Relaxed structures from a DFT study of these cases:
- the reaction Hf(NEtMe)4 → Hf(NEtMe)3* + NEtMe* (Hf(NEtMe)4 = tetrakis(ethylmethylamido)hafnium) on amorphous Al2O3 with 7.2 OH per nm²
- the reaction Hf(NEtMe)4 → HfC12H32N4(H)* (in which the surface's O-H bond parts, with what it took from the surface in brackets; Hf(NEtMe)4 = tetrakis(ethylmethylamido)hafnium) on amorphous Al2O3 with 7.2 OH per nm²
- tetrakis(ethylmethylamido)hafnium adsorbed on amorphous Al2O3 with 7.2 OH per nm²
- the reaction O-H* + Hf(NEtMe)4 → O-Hf(NEtMe)3* + HNEtMe (Hf(NEtMe)4 = tetrakis(ethylmethylamido)hafnium) on amorphous Al2O3 with 7.2 OH per nm²

They can include metastable forms and reference structures, such as a clean host or a free molecule. Learned potentials proposed many of the starting structures, and made any amorphous part.

A slab (Al72C12H60HfN4O122), relaxed in r2SCAN+rVV10 with the first 104 atoms held:
271
Lattice="14.9465 0 0 -0.4733 14.8365 0 0 0 35" pbc="T T F"
H 10.179 3.767 6
H 2.469 11.185 6
H 1.038 0.044 6.198
H 8.275 7.462 6.198
H 3.041 3.541 6.731
H 10.277 10.959 6.731
O 0.355 0.411 6.761
O 10.582 3.503 6.828
O 7.592 7.829 6.761
O 2.872 10.921 6.828
H 12.92 3.476 7.071
H 5.21 10.894 7.071
O 3.419 3.941 7.52
O 10.655 11.36 7.52
H 5.532 0.909 7.611
H 12.769 8.327 7.611
O 12.959 4.206 7.703
H 6.51 6.627 7.696
O 5.249 11.624 7.703
H 13.746 14.045 7.696
O 0.908 3.279 7.923
O 9.609 5.759 7.856
O 8.144 10.697 7.923
O 1.899 13.177 7.856
O 2.869 1.349 8.008
O 5.553 1.782 8.013
O 10.106 8.767 8.008
O 12.79 9.2 8.013
O 9.796 0.95 8.106
Al 0.861 1.464 8.097
Al 9.611 2.621 8.104
O 7.967 3.343 8.13
Al 11.228 4.802 8.081
O 2.086 8.368 8.106
Al 8.097 8.882 8.097
Al 1.901 10.039 8.104
O 0.257 10.761 8.13
Al 3.518 12.22 8.081
O 6.422 5.827 8.281
O 13.659 13.245 8.281
Al 8.092 5.105 8.485
Al 0.382 12.523 8.485
Al 4.02 2.601 8.626
O 11.853 6.381 8.639
Al 11.257 10.019 8.626
O 4.143 13.8 8.639
O 14.058 1.818 8.656
O 6.348 9.236 8.656
Al 2.06 4.405 8.78
Al 10.14 7.227 8.85
Al 9.296 11.824 8.78
Al 2.43 14.646 8.85
Al 14.329 3.702 8.858
Al 6.62 11.12 8.858
O 3.364 5.818 9.201
O 10.6 13.236 9.201
Al 6.812 2.434 9.336
O 10.482 3.667 9.326
Al 14.048 9.853 9.336
O 2.772 11.086 9.326
Al 10.332 0.011 9.432
O 1.192 0.202 9.424
Al 2.622 7.429 9.432
O 8.428 7.62 9.424
O 5.396 3.583 9.509
O 0.506 5.039 9.528
Al 5.085 5.312 9.5
O 12.633 11.001 9.509
O 7.743 12.458 9.528
Al 12.322 12.73 9.5
O 2.82 3.28 9.972
O 10.057 10.698 9.972
Al 12.64 7.015 10.114
Al 4.93 14.433 10.114
O 6.635 0.832 10.174
Al 13.199 1.684 10.16
O 8.344 5.219 10.245
O 13.872 8.251 10.174
Al 5.489 9.102 10.16
O 0.634 12.638 10.245
O 11.574 0.961 10.329
O 3.864 8.38 10.329
O 13.266 3.426 10.36
O 5.556 10.844 10.36
O 3.74 0.205 10.503
O 10.977 7.623 10.503
O 8.234 2.634 10.619
O 0.524 10.052 10.619
Al 7.493 6.852 10.739
O 1.411 7.275 10.674
Al -0.216 14.27 10.739
O 8.648 14.694 10.674
Al 9.451 3.925 10.782
Al 1.741 11.344 10.782
O 5.783 6.028 10.955
O 13.02 13.446 10.955
O 13.334 5.786 11.122
O 5.624 13.205 11.122
Al 0.322 5.853 11.183
Al 7.559 13.271 11.183
O 14.385 0.993 11.252
O 6.675 8.411 11.252
Al 7.978 1.094 11.604
Al 0.268 8.512 11.604
Al 2.656 3.566 11.645
Al 9.898 10.95 11.642
Al 12.505 4.33 11.713
Al 4.801 11.746 11.7
O 10.697 4.482 11.947
O 2.995 11.876 11.957
Al 2.942 0.42 12.088
Al 11.056 0.91 12.068
Al 10.174 7.802 12.088
Al 3.343 8.338 12.087
O 1.128 4.394 12.214
O 8.609 6.948 12.216
O 8.359 11.788 12.178
O 0.916 14.35 12.211
O 9.56 1.708 12.549
O 4.019 4.341 12.499
O 11.241 11.748 12.489
O 12.357 2.03 12.645
O 2.833 2.111 12.578
O 0.145 6.923 12.622
O 1.84 9.119 12.568
O 10.086 9.492 12.57
O 7.379 14.339 12.619
Al 5.193 5.764 12.688
O 13.838 9.109 12.742
O 4.661 9.458 12.674
Al 12.422 13.16 12.687
O 6.679 1.694 12.809
Al 13.949 1.236 12.9
Al 6.258 8.651 12.904
O 10.947 14.325 13.049
O 3.724 6.921 13.069
O 11.335 7.12 13.23
O 3.683 14.635 13.173
O 6.679 4.782 13.309
O 13.876 12.169 13.321
O 12.71 4.514 13.5
O 6.237 7.058 13.528
O 4.988 11.942 13.511
O 13.468 14.475 13.526
Al 7.854 6.3 13.741
Al 0.11 13.701 13.705
Al 5.424 0.794 13.799
Al 6.614 3.141 13.789
Al 10.918 4.992 13.834
Al 12.661 8.159 13.755
Al 13.872 10.507 13.826
Al 3.118 12.253 13.815
Al 0.647 3.878 13.901
Al 7.91 11.28 13.856
O 14.492 2.509 13.952
Al 3.657 3.438 14.04
O 6.794 9.921 13.979
Al 10.923 10.862 14.034
Al 9.544 2.063 14.269
Al 0.324 6.862 14.326
Al 1.767 9.457 14.314
O 1.391 12.567 14.34
Al 7.571 14.304 14.324
Al 12.573 2.859 14.396
O 9.212 5.316 14.422
O 5.072 2.475 14.494
O 10.797 3.221 14.548
O 12.282 9.837 14.51
Al 4.848 10.201 14.471
O 3.085 10.575 14.544
O 9.301 10.59 14.742
H 0.965 11.66 14.654
O 8.117 3.015 14.759
O 2.047 3.136 14.778
H 8.529 3.958 14.794
O 0.356 10.327 14.792
O 7.334 12.632 14.797
O 1.332 0.042 14.914
O 9.48 0.368 14.859
O 3.979 5.08 14.907
O 0.12 5.216 14.899
Al 3.5 6.974 14.942
O 13.641 7.269 14.917
O 1.786 7.741 14.878
O 11.255 12.508 14.892
Al 10.747 14.41 14.913
O 5.915 14.646 14.931
O 8.426 7.515 15.007
O 12.284 1.122 15.108
Al 5.448 12.857 15.088
O 4.612 8.507 15.19
O 3.671 13.171 15.324
O 11.451 5.743 15.48
Al 1.531 1.645 15.629
Al 13.256 5.55 15.585
Al 8.742 9.121 15.615
Al 9.85 6.539 15.786
H 4.029 5.021 15.878
O 5.401 11.218 15.941
H 11.332 12.46 15.86
Al 2.157 13.945 15.857
H 12.577 1.056 16.026
O 13.096 3.693 15.973
H 5.014 8.365 16.056
O 10.312 8.384 16.199
H 11.171 8.816 16.21
O 3.05 0.893 16.333
H 6.863 5.94 16.327
H 6.215 10.837 16.339
H 10.679 3.114 16.379
H 13.893 3.258 16.362
O 3.575 6.644 16.695
O 10.784 14.093 16.656
O 0.363 2.213 16.774
H 14.376 8.468 16.83
O 7.582 9.714 16.778
H 8.567 4.124 16.926
H 3.57 1.166 17.088
O 10.62 3.075 17.349
C 6.946 5.484 17.318
H 3.088 7.198 17.303
O 1.479 13.305 17.295
H 10.372 14.713 17.259
H 6.224 4.664 17.373
H 12.093 7.503 17.442
H 0.074 1.654 17.498
N 9.455 5.925 17.517
N 13.389 5.873 17.504
C 8.349 4.948 17.6
H 0.567 6.104 17.619
H 1.63 12.397 17.553
H 12.706 1.49 17.713
H 7.797 9.736 17.71
H -0.02 4.456 17.849
C 14.034 8.338 17.855
H 6.626 6.239 18.039
C 13.001 7.221 17.978
C 14.71 5.503 18.057
Hf 11.671 4.483 18.206
H 13.582 9.278 18.18
H 8.403 7.64 18.275
C 9.234 6.966 18.53
H -0.049 8.158 18.497
H 8.353 4.505 18.604
H 10.127 7.579 18.664
C 12.92 1.635 18.774
H 13.932 1.229 18.962
H 12.721 7.163 19.041
N 12.89 3.053 19.071
H 14.739 5.646 19.143
H 10.906 1.087 19.314
H 11.58 14.569 19.344
H 9.007 6.505 19.494
C 11.925 0.793 19.571
H 9.94 3.149 19.867
N 10.96 4.959 20.076
H 14.704 3.153 20.158
C 13.624 3.331 20.29
H 12.057 0.931 20.645
H 13.501 4.372 20.594
C 10.214 3.849 20.664
H 12.133 6.59 20.704
H 8.247 4.782 20.785
H 13.297 2.71 21.136
C 11.353 5.922 21.075
H 10.869 3.284 21.352
C 8.947 4.239 21.423
H 10.523 6.562 21.41
H 8.445 3.342 21.791
H 11.758 5.428 21.974
H 9.174 4.867 22.286

A slab (Al72H28O122), relaxed in r2SCAN+rVV10 with the first 104 atoms held:
222
Lattice="14.9465 0 0 -0.4733 14.8365 0 0 0 35" pbc="T T F"
H 10.179 3.767 6
H 2.469 11.185 6
H 1.038 0.044 6.198
H 8.275 7.462 6.198
H 3.041 3.541 6.731
H 10.277 10.959 6.731
O 0.355 0.411 6.761
O 10.582 3.503 6.828
O 7.592 7.829 6.761
O 2.872 10.921 6.828
H 12.92 3.476 7.071
H 5.21 10.894 7.071
O 3.419 3.941 7.52
O 10.655 11.36 7.52
H 5.532 0.909 7.611
H 12.769 8.327 7.611
O 12.959 4.206 7.703
H 6.51 6.627 7.696
O 5.249 11.624 7.703
H 13.746 14.045 7.696
O 0.908 3.279 7.923
O 9.609 5.759 7.856
O 8.144 10.697 7.923
O 1.899 13.177 7.856
O 2.869 1.349 8.008
O 5.553 1.782 8.013
O 10.106 8.767 8.008
O 12.79 9.2 8.013
O 9.796 0.95 8.106
Al 0.861 1.464 8.097
Al 9.611 2.621 8.104
O 7.967 3.343 8.13
Al 11.228 4.802 8.081
O 2.086 8.368 8.106
Al 8.097 8.882 8.097
Al 1.901 10.039 8.104
O 0.257 10.761 8.13
Al 3.518 12.22 8.081
O 6.422 5.827 8.281
O 13.659 13.245 8.281
Al 8.092 5.105 8.485
Al 0.382 12.523 8.485
Al 4.02 2.601 8.626
O 11.853 6.381 8.639
Al 11.257 10.019 8.626
O 4.143 13.8 8.639
O 14.058 1.818 8.656
O 6.348 9.236 8.656
Al 2.06 4.405 8.78
Al 10.14 7.227 8.85
Al 9.296 11.824 8.78
Al 2.43 14.646 8.85
Al 14.329 3.702 8.858
Al 6.62 11.12 8.858
O 3.364 5.818 9.201
O 10.6 13.236 9.201
Al 6.812 2.434 9.336
O 10.482 3.667 9.326
Al 14.048 9.853 9.336
O 2.772 11.086 9.326
Al 10.332 0.011 9.432
O 1.192 0.202 9.424
Al 2.622 7.429 9.432
O 8.428 7.62 9.424
O 5.396 3.583 9.509
O 0.506 5.039 9.528
Al 5.085 5.312 9.5
O 12.633 11.001 9.509
O 7.743 12.458 9.528
Al 12.322 12.73 9.5
O 2.82 3.28 9.972
O 10.057 10.698 9.972
Al 12.64 7.015 10.114
Al 4.93 14.433 10.114
O 6.635 0.832 10.174
Al 13.199 1.684 10.16
O 8.344 5.219 10.245
O 13.872 8.251 10.174
Al 5.489 9.102 10.16
O 0.634 12.638 10.245
O 11.574 0.961 10.329
O 3.864 8.38 10.329
O 13.266 3.426 10.36
O 5.556 10.844 10.36
O 3.74 0.205 10.503
O 10.977 7.623 10.503
O 8.234 2.634 10.619
O 0.524 10.052 10.619
Al 7.493 6.852 10.739
O 1.411 7.275 10.674
Al -0.216 14.27 10.739
O 8.648 14.694 10.674
Al 9.451 3.925 10.782
Al 1.741 11.344 10.782
O 5.783 6.028 10.955
O 13.02 13.446 10.955
O 13.334 5.786 11.122
O 5.624 13.205 11.122
Al 0.322 5.853 11.183
Al 7.559 13.271 11.183
O 14.385 0.993 11.252
O 6.675 8.411 11.252
Al 7.978 1.094 11.604
Al 0.268 8.512 11.604
Al 2.662 3.554 11.642
Al 9.899 10.972 11.642
Al 12.512 4.328 11.701
Al 4.802 11.746 11.701
O 10.706 4.464 11.953
O 2.997 11.883 11.953
Al 2.941 0.412 12.088
Al 11.051 0.921 12.083
Al 10.177 7.83 12.088
Al 3.341 8.34 12.083
O 1.126 4.377 12.192
O 8.62 6.933 12.21
O 8.362 11.794 12.192
O 0.911 14.351 12.21
O 4.004 4.339 12.501
O 11.24 11.757 12.501
O 9.552 1.701 12.569
O 2.82 2.1 12.577
O 0.146 6.92 12.621
O 1.842 9.119 12.569
O 10.056 9.518 12.577
O 7.383 14.338 12.621
O 12.364 2.047 12.662
Al 5.187 5.751 12.689
O 4.654 9.465 12.663
Al 12.424 13.169 12.689
O 6.64 1.695 12.771
O 13.877 9.113 12.771
Al 13.956 1.242 12.898
Al 6.246 8.66 12.898
O 3.726 6.922 13.064
O 10.963 14.34 13.064
O 11.381 7.191 13.179
O 3.671 14.61 13.178
O 6.648 4.77 13.322
O 13.884 12.189 13.322
O 12.703 4.535 13.512
O 6.234 7.069 13.533
O 4.993 11.953 13.511
O 13.47 14.487 13.533
Al 7.822 6.293 13.711
Al 0.113 13.711 13.711
Al 5.425 0.787 13.783
Al 6.65 3.112 13.832
Al 10.84 4.871 13.809
Al 12.661 8.206 13.784
Al 13.886 10.531 13.831
Al 3.13 12.289 13.809
Al 0.685 3.843 13.872
Al 7.921 11.262 13.872
O 14.489 2.511 13.962
Al 3.673 3.432 14.046
O 6.779 9.929 13.962
Al 10.91 10.851 14.047
Al 9.487 2.059 14.312
O 9.112 5.168 14.345
Al 0.341 6.879 14.326
Al 1.777 9.477 14.312
O 1.402 12.586 14.344
Al 7.579 14.297 14.325
O 5.064 2.454 14.498
Al 12.559 2.797 14.46
O 10.8 3.18 14.533
O 12.301 9.873 14.498
Al 4.848 10.214 14.46
O 3.09 10.598 14.534
H 8.692 4.256 14.66
H 0.981 11.674 14.658
O 8.082 2.935 14.798
O 2.058 3.125 14.787
O 0.11 5.204 14.806
O 0.372 10.354 14.797
O 9.294 10.543 14.787
O 7.347 12.622 14.805
O 1.334 0.05 14.921
O 9.5 0.336 14.88
O 3.968 5.084 14.907
Al 3.506 6.982 14.934
O 13.627 7.218 14.919
O 8.57 7.469 14.921
O 1.789 7.754 14.88
O 11.204 12.503 14.908
Al 10.744 14.4 14.934
O 5.918 14.636 14.919
Al 13.166 5.438 15.095
Al 5.456 12.857 15.095
O 12.311 1.102 15.172
O 4.6 8.519 15.174
O 11.39 5.756 15.343
O 3.68 13.175 15.342
Al 1.533 1.643 15.653
Al 8.769 9.061 15.653
O 13.114 3.794 15.942
H 4.015 5.031 15.879
Al 9.866 6.52 15.863
O 5.404 11.213 15.942
H 11.252 12.449 15.879
Al 2.156 13.939 15.864
H 12.649 0.98 16.068
H 4.93 8.401 16.073
H 13.919 3.406 16.347
H 6.208 10.825 16.348
O 3.035 0.884 16.366
O 10.273 8.303 16.363
O 3.595 6.673 16.691
O 10.833 14.092 16.691
O 0.337 2.191 16.787
O 7.574 9.607 16.788
H 3.609 1.169 17.076
H 10.847 8.588 17.074
O 9.169 5.874 17.291
H 3.029 7.158 17.289
O 1.462 13.29 17.291
H 10.273 14.584 17.29
H 9.307 4.962 17.54
H 1.585 12.373 17.53
H 0.18 1.674 17.579
H 7.416 9.085 17.576

A slab (Al72C12H60HfN4O122), relaxed in r2SCAN+rVV10 with the first 104 atoms held:
271
Lattice="14.9465 0 0 -0.4733 14.8365 0 0 0 35" pbc="T T F"
H 10.179 3.767 6
H 2.469 11.185 6
H 1.038 0.044 6.198
H 8.275 7.462 6.198
H 3.041 3.541 6.731
H 10.277 10.959 6.731
O 0.355 0.411 6.761
O 10.582 3.503 6.828
O 7.592 7.829 6.761
O 2.872 10.921 6.828
H 12.92 3.476 7.071
H 5.21 10.894 7.071
O 3.419 3.941 7.52
O 10.655 11.36 7.52
H 5.532 0.909 7.611
H 12.769 8.327 7.611
O 12.959 4.206 7.703
H 6.51 6.627 7.696
O 5.249 11.624 7.703
H 13.746 14.045 7.696
O 0.908 3.279 7.923
O 9.609 5.759 7.856
O 8.144 10.697 7.923
O 1.899 13.177 7.856
O 2.869 1.349 8.008
O 5.553 1.782 8.013
O 10.106 8.767 8.008
O 12.79 9.2 8.013
O 9.796 0.95 8.106
Al 0.861 1.464 8.097
Al 9.611 2.621 8.104
O 7.967 3.343 8.13
Al 11.228 4.802 8.081
O 2.086 8.368 8.106
Al 8.097 8.882 8.097
Al 1.901 10.039 8.104
O 0.257 10.761 8.13
Al 3.518 12.22 8.081
O 6.422 5.827 8.281
O 13.659 13.245 8.281
Al 8.092 5.105 8.485
Al 0.382 12.523 8.485
Al 4.02 2.601 8.626
O 11.853 6.381 8.639
Al 11.257 10.019 8.626
O 4.143 13.8 8.639
O 14.058 1.818 8.656
O 6.348 9.236 8.656
Al 2.06 4.405 8.78
Al 10.14 7.227 8.85
Al 9.296 11.824 8.78
Al 2.43 14.646 8.85
Al 14.329 3.702 8.858
Al 6.62 11.12 8.858
O 3.364 5.818 9.201
O 10.6 13.236 9.201
Al 6.812 2.434 9.336
O 10.482 3.667 9.326
Al 14.048 9.853 9.336
O 2.772 11.086 9.326
Al 10.332 0.011 9.432
O 1.192 0.202 9.424
Al 2.622 7.429 9.432
O 8.428 7.62 9.424
O 5.396 3.583 9.509
O 0.506 5.039 9.528
Al 5.085 5.312 9.5
O 12.633 11.001 9.509
O 7.743 12.458 9.528
Al 12.322 12.73 9.5
O 2.82 3.28 9.972
O 10.057 10.698 9.972
Al 12.64 7.015 10.114
Al 4.93 14.433 10.114
O 6.635 0.832 10.174
Al 13.199 1.684 10.16
O 8.344 5.219 10.245
O 13.872 8.251 10.174
Al 5.489 9.102 10.16
O 0.634 12.638 10.245
O 11.574 0.961 10.329
O 3.864 8.38 10.329
O 13.266 3.426 10.36
O 5.556 10.844 10.36
O 3.74 0.205 10.503
O 10.977 7.623 10.503
O 8.234 2.634 10.619
O 0.524 10.052 10.619
Al 7.493 6.852 10.739
O 1.411 7.275 10.674
Al -0.216 14.27 10.739
O 8.648 14.694 10.674
Al 9.451 3.925 10.781
Al 1.741 11.344 10.781
O 5.783 6.028 10.955
O 13.02 13.446 10.955
O 13.334 5.786 11.122
O 5.624 13.205 11.122
Al 0.322 5.853 11.183
Al 7.559 13.271 11.183
O 14.385 0.993 11.252
O 6.675 8.411 11.252
Al 7.978 1.094 11.604
Al 0.268 8.512 11.604
Al 2.664 3.556 11.642
Al 12.508 4.327 11.699
Al 9.864 10.911 11.664
Al 4.813 11.746 11.698
O 10.698 4.45 11.972
O 3.007 11.876 11.955
Al 2.948 0.414 12.087
Al 11.04 0.947 12.061
Al 10.105 7.817 12.059
Al 3.368 8.346 12.093
O 1.122 4.371 12.195
O 8.603 6.826 12.206
O 8.367 11.859 12.177
O 0.918 14.364 12.213
O 9.602 9.415 12.432
O 4.003 4.342 12.508
O 11.229 11.677 12.531
O 9.542 1.721 12.565
O 2.83 2.104 12.587
O 0.146 6.923 12.618
O 1.862 9.123 12.57
O 7.365 14.357 12.615
O 12.362 2.063 12.66
Al 5.189 5.759 12.688
O 4.694 9.453 12.69
Al 12.395 13.162 12.743
O 6.629 1.705 12.77
O 13.895 9.13 12.791
Al 13.947 1.242 12.888
Al 6.314 8.67 12.903
O 10.951 14.37 13.009
O 3.726 6.92 13.073
O 11.348 7.332 13.186
O 3.67 14.603 13.187
O 13.939 12.206 13.281
O 6.626 4.766 13.357
O 12.689 4.521 13.512
O 6.237 7.076 13.537
O 5.017 11.945 13.51
O 13.477 14.5 13.545
Al 7.813 6.273 13.718
Al 0.117 13.705 13.699
Al 5.437 0.774 13.782
Al 6.635 3.105 13.847
Al 10.811 4.796 13.828
Al 12.636 8.288 13.808
Al 13.932 10.562 13.815
Al 7.988 11.265 13.83
Al 3.159 12.29 13.806
Al 0.674 3.852 13.873
O 14.486 2.503 13.976
Al 3.665 3.422 14.043
O 6.843 9.931 13.984
Al 9.466 2.042 14.306
Al 0.322 6.903 14.321
Al 1.798 9.484 14.311
Al 11.06 11.173 14.256
O 1.437 12.603 14.348
Al 7.599 14.283 14.307
O 9.095 5.141 14.386
O 5.052 2.437 14.515
Al 12.572 2.787 14.47
O 12.341 9.974 14.525
Al 4.874 10.2 14.464
O 3.116 10.602 14.543
O 10.804 3.123 14.567
H 8.666 4.238 14.708
H 1.02 11.687 14.667
O 8.064 2.906 14.821
O 2.042 3.123 14.791
O 0.092 5.221 14.796
O 0.403 10.378 14.805
O 9.419 10.647 14.757
O 7.382 12.611 14.795
O 9.528 0.324 14.856
O 3.935 5.075 14.923
Al 3.497 6.977 14.933
O 13.605 7.243 14.915
O 8.583 7.482 14.896
O 1.779 7.761 14.884
O 11.498 12.743 14.876
Al 10.815 14.382 14.89
O 5.943 14.628 14.92
O 1.309 0.022 14.956
Al 13.151 5.457 15.065
Al 5.491 12.842 15.086
O 12.377 1.074 15.216
O 4.595 8.512 15.197
O 11.377 5.741 15.302
O 3.719 13.172 15.346
Al 8.874 9.107 15.538
Al 1.515 1.633 15.636
H 13.127 0.855 15.785
Al 9.881 6.549 15.825
Al 2.186 13.934 15.845
O 13.103 3.816 15.944
H 3.955 5.023 15.895
O 5.447 11.2 15.948
H 4.805 8.426 16.135
O 10.378 8.322 16.226
O 3.027 0.895 16.345
H 6.281 10.831 16.307
H 13.903 3.429 16.353
O 0.253 2.109 16.741
O 3.559 6.692 16.705
H 14.06 11.83 16.725
H 11.793 12.493 16.687
O 7.77 9.68 16.763
O 10.474 14.254 16.754
H 10.203 0.027 16.86
H 3.743 1.245 16.873
H 10.975 8.625 16.909
H 13.793 13.555 17.049
H 12.324 10.3 17.055
O 9.223 5.987 17.309
H 2.899 7.113 17.254
O 1.576 13.236 17.3
H 7.504 9.035 17.421
C 13.632 12.548 17.434
H 9.672 2.246 17.48
H 0.239 1.76 17.634
H 11.384 1.877 17.601
H 9.312 5.077 17.587
N 12.185 12.317 17.623
H 1.939 12.386 17.551
H 10.801 10.775 17.837
C 11.89 10.888 17.878
C 10.485 2.047 18.208
H 8.753 12.498 18.201
H 11.099 4.108 18.407
H 14.178 12.474 18.369
Hf 10.956 14.028 18.824
H 13.226 1.85 18.9
N 10.191 0.846 18.98
C 10.7 3.31 19.038
H 8.125 1.298 19.067
C 12.413 10.365 19.201
H 8.796 11.07 19.225
C 8.769 12.168 19.248
H 12.158 9.308 19.309
H 13.498 10.447 19.266
H 14.763 1.219 19.539
H 9.771 3.664 19.489
C 8.951 0.971 19.72
C 13.67 1.247 19.695
H 7.81 12.471 19.69
N 12.651 14.746 19.697
H 11.41 3.121 19.845
H 11.966 10.9 20.038
N 9.919 12.72 19.951
H 8.676 0.013 20.16
H 14.454 13.781 20.196
H 12.999 12.823 20.415
H 9.018 1.7 20.539
C 13.408 13.834 20.541
H 13.504 1.786 20.638
H 9.955 11.144 21.329
C 10.053 12.241 21.314
H 11.065 12.467 21.666
H 8.021 12.641 21.987
C 13.389 14.19 22.026
H 14.38 0.294 22.216
C 9.049 12.852 22.287
H 9.176 13.935 22.334
H 12.362 14.293 22.386
H 13.888 13.415 22.612
H 9.192 12.442 23.289
